Relaxed structures from a DFT study of these cases:
- a Si dangling bond (backed by three O) with added Cl near the interface of SiO2 on Si0.75Ge0.25(110) strained to Si
- a Si dangling bond (backed by three O) near the interface of SiO2 on Si0.75Ge0.25(110) strained to Si

They can include metastable forms and reference structures, such as a clean host or a free molecule. Learned potentials proposed many of the starting structures, and made any amorphous part.

A periodic cell (ClGe24H5O73Si128), relaxed in r2SCAN:
231
Lattice="10.8886 0 0 0 11.5491 0 -0.1192 0.8476 31.2664" pbc="T T T"
Si 1.525 0.321 0.639
Si 1.503 4.077 0.563
Si 7.969 6.09 0.629
Si 1.484 7.891 0.618
Si 7.951 2.154 0.654
Si 2.853 6.008 0.724
Si 2.746 9.874 0.704
Si 2.916 2.205 0.798
Si 6.704 4.132 0.836
Si 6.7 8.035 0.831
Si 8.074 9.935 0.791
Si 6.636 0.217 0.85
Si 0.011 0.292 2.505
Si 9.502 2.19 2.473
Si 0.013 4.112 2.461
Si 9.501 6.025 2.458
Ge 0.026 7.948 2.542
Si 9.54 9.915 2.611
Si 4.032 6.046 2.74
Si 3.994 9.902 2.699
Si 5.355 0.243 2.783
Si 4.066 2.185 2.802
Ge 5.418 4.128 2.81
Ge 5.398 7.995 2.793
Si 1.243 0.265 4.542
Si 8.164 2.186 4.473
Si 1.288 4.155 4.49
Si 8.209 6.043 4.491
Si 6.791 0.281 4.617
Ge 2.618 2.195 4.647
Si 2.668 6.043 4.62
Si 1.3 7.941 4.596
Ge 2.647 9.896 4.636
Ge 8.192 9.897 4.598
Si 6.867 4.128 4.66
Si 6.83 7.942 4.668
Si 10.855 0.241 6.508
Ge 9.47 2.165 6.483
Ge -0.018 4.146 6.493
Si 4.084 6.039 6.513
Si 9.502 6.085 6.462
Si -0.022 7.976 6.541
Si 5.46 0.252 6.557
Ge 4.08 2.203 6.591
Si 5.474 4.141 6.553
Si 5.438 7.967 6.567
Si 4.084 9.893 6.561
Si 9.517 9.886 6.576
Ge 8.126 6.058 8.418
Ge 1.349 0.264 8.47
Si 6.792 0.261 8.486
Si 2.705 2.217 8.531
Si 8.127 2.185 8.466
Si 1.338 4.103 8.476
Si 6.777 4.098 8.491
Ge 2.72 6.046 8.477
Si 1.341 7.992 8.47
Si 6.752 8.002 8.521
Si 2.74 9.87 8.499
Si 8.149 9.895 8.493
Si 9.492 2.184 10.389
Si -0.01 4.083 10.403
Si 4.08 6.082 10.43
Ge 9.545 6.059 10.393
Si 0.019 8.016 10.424
Si 9.516 9.897 10.409
Si -0.031 11.817 10.435
Ge 5.408 11.812 10.441
Si 4.015 2.199 10.464
Ge 5.42 4.121 10.457
Si 5.433 7.984 10.476
Si 4.038 9.86 10.467
Si 8.136 2.189 12.316
Si 1.321 4.1 12.345
Ge 2.679 6.063 12.349
Si 2.681 2.186 12.393
Si 6.786 4.092 12.411
Ge 8.137 6.052 12.379
Si 1.31 8.017 12.401
Si 6.748 7.992 12.432
Si 2.709 9.898 12.415
Ge 8.166 9.898 12.381
Si 1.346 11.804 12.358
Si 6.778 11.832 12.396
Ge 9.521 2.216 14.247
Si 4.059 2.171 14.301
Si 5.429 4.071 14.33
Si 0.009 4.151 14.288
Ge 4.106 6.066 14.325
Si 9.53 6.063 14.303
Si -0.026 7.98 14.349
Ge 0.019 11.782 14.35
Si 5.42 11.824 14.316
Si 5.43 8.034 14.393
Si 4.033 9.919 14.386
Si 9.489 9.866 14.369
Si 1.46 4.099 16.141
Ge 8.075 6.056 16.19
Si 6.753 11.826 16.249
Si 2.782 2.169 16.26
Ge 8.199 2.191 16.262
Si 6.738 4.092 16.271
Si 2.732 6.035 16.254
Si 8.084 9.912 16.256
Si 1.358 11.85 16.34
Ge 1.312 7.972 16.356
Si 6.694 8.023 16.39
Si 2.714 9.924 16.376
Si 0.183 4.194 18.049
Si 9.516 5.943 18.041
Si 4.113 2.184 18.216
Si 9.666 2.323 18.167
Si 5.441 4.115 18.246
Si 4.032 5.999 18.195
Si 10.668 7.974 18.24
Si 9.421 9.973 18.161
Si 5.451 11.8 18.208
Si -0.024 11.814 18.271
Si 5.287 7.953 18.369
Si 3.998 9.979 18.385
O 8.599 5.511 19.349
H 3.186 2.167 19.387
O 8.617 2.754 19.366
O 1.039 4.34 19.466
O 3.075 6.025 19.536
O 6.442 11.739 19.524
O 6.386 4.118 19.607
O 8.535 10.107 19.55
O 0.854 11.589 19.65
O 6.08 7.681 19.811
O 3.124 10.275 19.766
Si 7.97 4.132 19.928
Si 1.899 5.348 20.404
Si 0.266 7.922 20.523
Si 7.441 10.875 20.452
Si 1.772 10.643 20.598
O 0.987 6.54 21.005
O 1.073 9.245 21.006
H 9.828 7.963 21.166
Si 6.109 8.214 21.333
O 6.67 9.731 21.299
O 8.314 4.122 21.481
O 8.111 11.923 21.483
O 2.518 4.513 21.624
O 4.637 8.277 22.025
O 1.969 11.432 21.987
O 6.98 7.227 22.302
O 3.108 2.095 22.526
O 4.969 3.977 22.52
Si 3.374 3.682 22.681
Si 8.759 4.605 22.936
Si 7.73 0.846 22.985
O 6.622 2.015 23.002
O 9.197 6.171 23.011
Si 2.12 0.983 23.161
O 10.005 3.732 23.452
Si 8.1 7.269 23.49
Si 6.1 3.433 23.562
Si 4.46 8.363 23.634
O 0.745 1.688 23.655
O 8.437 8.856 23.675
O 7.069 11.145 23.725
O 9.063 1.29 23.755
O 7.391 4.382 23.796
O 3.229 9.308 24.044
Si 10.242 2.299 24.178
O 2.926 4.044 24.205
O 4.103 6.876 24.196
O 5.836 8.936 24.294
Si 7.255 9.723 24.408
O 2.775 11.833 24.475
H 0.498 9.294 24.859
O 5.34 3.347 24.997
O 7.796 6.835 25.041
O 0.897 10.146 25.044
Si 2.503 10.344 25.057
Si 3.872 3.801 25.505
Si 3.528 6.671 25.702
O 10.139 2.548 25.783
O 1.923 6.929 25.765
O 7.631 9.963 25.966
O 10.241 7.18 26.131
Cl 6.024 0.91 26.343
O 9.059 4.889 26.34
O 3.92 5.218 26.28
Si 8.774 6.48 26.286
O 3.269 2.672 26.468
O 4.256 7.773 26.601
O 3.104 10.155 26.564
Si 0.775 7.067 26.897
Si 9.485 3.452 26.957
Si 6.745 10.733 27.081
Si 4.082 9.162 27.386
O 5.526 9.822 27.524
O 8.086 7.06 27.626
O 8.173 2.801 27.656
O 1.416 1.346 27.785
O 1.036 8.382 27.791
Si 2.687 2.325 27.921
O 0.869 5.842 27.924
O 10.523 3.62 28.189
O 7.569 11.013 28.422
O 9.935 12.088 28.58
O 2.221 3.696 28.659
O 9.732 9.482 28.696
O 3.773 1.543 28.833
Si 0.827 4.505 28.811
O 3.724 8.737 28.914
Si 7.503 3.361 29.019
O 7.47 4.96 28.959
Si 7.421 6.558 29.005
Si 0.413 9.219 29.014
Si 0.61 12.161 28.968
O 5.965 2.898 29.12
O 5.889 7.082 29.105
O 1.175 10.647 29.117
Si 9.002 10.872 29.1
Si 4.822 2.105 29.924
Si 4.737 7.913 29.891
O 8.351 2.898 30.335
O 8.31 7.037 30.287
O 0.74 1.365 30.396
O 0.583 4.859 30.371
O 0.548 8.508 30.459
O 3.82 6.884 30.738
O 8.89 10.921 30.706
O 5.525 0.927 30.781
H 3.582 10.76 30.84
O 4.002 3.074 30.927
O 5.493 8.973 30.852
H 5.616 5.006 30.984

A periodic cell (ClGe24H5O73Si128), relaxed in HSE06:
231
Lattice="10.8886 0 0 0 11.5491 0 -0.1192 0.8476 31.2664" pbc="T T T"
Si 1.504 4.08 0.574
Si 7.964 6.095 0.645
Si 1.484 7.895 0.647
Si 1.524 0.32 0.668
Si 7.947 2.165 0.682
Si 2.853 6.014 0.732
Si 2.744 9.876 0.737
Si 2.913 2.206 0.818
Si 6.694 8.038 0.85
Si 8.06 9.941 0.808
Si 6.63 0.228 0.873
Si 6.699 4.14 0.86
Si 0.004 0.298 2.525
Si 9.5 2.197 2.493
Si 0.01 4.119 2.47
Si 9.495 6.027 2.473
Ge 0.019 7.952 2.562
Si 9.535 9.922 2.62
Si 3.993 9.908 2.725
Si 5.351 0.248 2.803
Si 4.066 2.188 2.818
Ge 5.416 4.133 2.833
Si 4.027 6.048 2.752
Ge 5.393 7.997 2.813
Si 8.161 2.192 4.486
Si 1.283 4.163 4.497
Si 8.208 6.047 4.502
Si 1.236 0.269 4.556
Si 6.789 0.288 4.631
Si 2.664 6.048 4.629
Si 1.297 7.944 4.612
Ge 8.189 9.903 4.608
Ge 2.61 2.201 4.658
Si 6.868 4.133 4.679
Si 6.829 7.944 4.683
Ge 2.642 9.902 4.657
Si 10.851 0.244 6.519
Ge 9.468 2.168 6.493
Ge -0.021 4.152 6.5
Si 4.083 6.044 6.517
Si 9.5 6.092 6.469
Si 5.459 0.256 6.568
Ge 4.079 2.209 6.599
Si 5.472 4.147 6.564
Si -0.025 7.982 6.552
Si 5.435 7.972 6.578
Si 4.085 9.898 6.575
Si 9.514 9.889 6.586
Ge 8.123 6.065 8.422
Ge 1.349 0.267 8.476
Si 6.792 0.266 8.492
Si 2.703 2.223 8.537
Si 8.123 2.19 8.473
Si 1.337 4.107 8.482
Si 6.775 4.103 8.497
Ge 2.718 6.052 8.48
Si 1.339 7.999 8.475
Si 6.749 8.009 8.528
Si 2.741 9.873 8.507
Si 8.146 9.899 8.498
Si 9.49 2.188 10.391
Si -0.012 4.085 10.405
Si 4.079 6.09 10.431
Ge 9.547 6.064 10.393
Si 0.019 8.024 10.426
Si 9.515 9.902 10.409
Si -0.035 11.821 10.437
Ge 5.404 11.815 10.444
Si 4.011 2.203 10.467
Ge 5.416 4.126 10.46
Si 5.431 7.989 10.48
Si 4.036 9.861 10.472
Si 8.134 2.193 12.313
Si 1.32 4.103 12.342
Ge 2.675 6.069 12.348
Si 2.676 2.188 12.39
Si 6.786 4.095 12.409
Ge 8.136 6.056 12.377
Si 1.307 8.025 12.399
Si 6.746 7.996 12.434
Si 2.708 9.902 12.415
Ge 8.164 9.902 12.38
Si 1.346 11.806 12.354
Si 6.778 11.837 12.396
Ge 9.524 2.219 14.239
Si 4.058 2.172 14.291
Si 5.425 4.072 14.32
Si 0.01 4.156 14.283
Ge 4.106 6.071 14.321
Si 9.534 6.068 14.297
Si -0.026 7.984 14.344
Ge 0.02 11.782 14.343
Si 5.418 11.827 14.311
Si 5.428 8.041 14.391
Si 4.032 9.923 14.382
Si 9.488 9.866 14.368
Si 1.466 4.101 16.13
Si 2.785 2.171 16.247
Ge 8.07 6.061 16.176
Si 8.079 9.914 16.249
Si 6.752 11.827 16.24
Ge 8.199 2.192 16.252
Si 6.741 4.092 16.25
Si 2.732 6.037 16.251
Si 1.363 11.852 16.327
Ge 1.309 7.974 16.351
Si 6.689 8.028 16.388
Si 2.712 9.926 16.367
Si 0.186 4.199 18.034
Si 9.515 5.942 18.024
Si 4.12 2.185 18.196
Si 9.673 2.327 18.151
Si 5.45 4.11 18.221
Si 4.039 5.99 18.188
Si 10.656 7.977 18.228
Si 9.418 9.982 18.151
Si 5.45 11.797 18.196
Si -0.021 11.818 18.251
Si 5.279 7.952 18.366
Si 3.993 9.981 18.375
O 8.604 5.502 19.328
H 3.196 2.175 19.367
O 8.637 2.752 19.357
O 1.037 4.346 19.451
O 3.097 5.987 19.534
O 8.542 10.13 19.541
O 6.433 11.729 19.514
O 6.399 4.104 19.575
O 0.854 11.597 19.628
O 6.069 7.685 19.806
O 3.12 10.289 19.751
Si 7.977 4.126 19.909
Si 1.902 5.341 20.393
Si 7.437 10.878 20.443
Si 0.271 7.923 20.506
Si 1.765 10.652 20.579
O 1.008 6.55 20.977
O 1.072 9.251 20.973
H 9.843 7.956 21.167
Si 6.115 8.212 21.328
O 6.678 9.724 21.282
O 8.307 4.124 21.463
O 8.09 11.927 21.481
O 2.491 4.508 21.627
O 4.648 8.272 22.025
O 1.939 11.434 21.973
O 6.987 7.23 22.296
O 3.062 2.091 22.525
O 4.937 3.952 22.512
Si 3.342 3.671 22.681
Si 8.732 4.597 22.923
Si 7.708 0.836 22.985
O 6.606 2.008 23.007
O 9.184 6.158 23.006
Si 2.079 0.975 23.155
O 9.961 3.712 23.453
Si 8.099 7.263 23.491
Si 6.073 3.424 23.552
Si 4.467 8.361 23.631
O 0.706 1.675 23.653
O 8.44 8.848 23.672
O 7.047 11.128 23.71
O 9.034 1.271 23.767
O 7.354 4.388 23.765
O 3.251 9.323 24.03
Si 10.207 2.287 24.183
O 2.909 4.035 24.206
O 4.085 6.885 24.199
O 5.848 8.912 24.291
Si 7.256 9.713 24.4
O 2.736 11.826 24.465
H 0.517 9.244 24.843
O 5.321 3.343 24.988
O 7.812 6.832 25.045
O 0.897 10.103 25.019
Si 2.497 10.332 25.043
Si 3.858 3.8 25.502
Si 3.523 6.677 25.707
O 10.112 2.545 25.787
O 1.922 6.939 25.789
O 7.638 9.967 25.951
O 10.245 7.165 26.159
Cl 6.08 0.937 26.345
O 3.914 5.219 26.268
Si 8.775 6.475 26.299
O 9.047 4.885 26.351
O 3.258 2.679 26.475
O 3.094 10.14 26.549
O 4.262 7.771 26.605
Si 0.778 7.067 26.923
Si 9.481 3.454 26.968
Si 6.761 10.742 27.066
Si 4.09 9.168 27.374
O 5.522 9.851 27.483
O 8.081 7.051 27.637
O 8.182 2.813 27.694
O 1.427 1.342 27.822
O 1.028 8.379 27.821
Si 2.693 2.329 27.933
O 0.887 5.846 27.948
O 10.537 3.631 28.181
O 7.583 10.994 28.41
O 9.944 12.079 28.608
O 2.226 3.697 28.667
O 9.737 9.479 28.732
O 3.794 1.562 28.836
Si 0.836 4.506 28.821
O 3.751 8.758 28.908
O 7.465 4.968 28.987
Si 7.421 6.563 29.021
Si 0.416 9.218 29.044
Si 0.617 12.154 28.998
Si 7.51 3.373 29.053
O 5.893 7.092 29.121
O 1.18 10.642 29.142
Si 9.001 10.867 29.115
O 5.977 2.906 29.158
Si 4.824 2.116 29.945
Si 4.74 7.926 29.898
O 8.305 7.04 30.306
O 0.742 1.349 30.427
O 8.356 2.92 30.37
O 0.593 4.85 30.382
O 0.553 8.515 30.489
O 3.809 6.909 30.74
O 8.857 10.924 30.714
O 5.518 0.94 30.808
O 3.99 3.074 30.943
O 5.494 8.974 30.87
H 3.582 10.761 30.876
H 5.605 5.01 31.013
